Relaxed structures: Na3ScF2Br4

In Na3ScF2Br4, every Br atom was replaced by Cl or I. Each began in the structure of Na3ScF2Br4, and the atoms and the lattice relaxed within its symmetry.

Na3ScF2Br4 (I4/mmm), unstable to distortion according to a learned potential, relaxed in PBE (VASP):
{"group": "I4/mmm", "cell": {"a": 9.384, "c": 8.185}, "sites": [["Br", "8i", 0, 0.2901, 0], ["F", "4e", 0, 0, 0.2403], ["Na", "2b", 0, 0, 0.5], ["Na", "4d", 0, 0.5, 0.25], ["Sc", "2a", 0, 0, 0]]}

Na3ScF2Cl4 (I4/mmm), unstable to distortion according to a learned potential, relaxed in PBE (VASP):
{"group": "I4/mmm", "cell": {"a": 8.671, "c": 8.151}, "sites": [["Cl", "8i", 0, 0.2943, 0], ["F", "4e", 0, 0, 0.2421], ["Na", "2b", 0, 0, 0.5], ["Na", "4d", 0, 0.5, 0.25], ["Sc", "2a", 0, 0, 0]]}

Na3ScF2I4 (I4/mmm), unstable to distortion according to a learned potential, relaxed in PBE (VASP):
{"group": "I4/mmm", "cell": {"a": 10.435, "c": 8.218}, "sites": [["F", "4e", 0, 0, 0.2387], ["I", "8i", 0, 0.2839, 0], ["Na", "2b", 0, 0, 0.5], ["Na", "4d", 0, 0.5, 0.25], ["Sc", "2a", 0, 0, 0]]}

Na3ScF2Cl4 (I4/mmm), held on the lattice of Na3ScF2Br4, relaxed in r2SCAN (VASP):
{"group": "I4/mmm", "cell": {"a": 9.282, "c": 8.119}, "sites": [["Cl", "8i", 0, 0.2831, 0], ["F", "4e", 0, 0, 0.2411], ["Na", "2b", 0, 0, 0.5], ["Na", "4d", 0, 0.5, 0.25], ["Sc", "2a", 0, 0, 0]]}

Na3ScF2Cl4 (I4/mmm), held on the lattice of Na3ScF2Br4, relaxed in PBE (VASP):
{"group": "I4/mmm", "cell": {"a": 9.384, "c": 8.185}, "sites": [["Cl", "8i", 0, 0.2822, 0], ["F", "4e", 0, 0, 0.2402], ["Na", "2b", 0, 0, 0.5], ["Na", "4d", 0, 0.5, 0.25], ["Sc", "2a", 0, 0, 0]]}
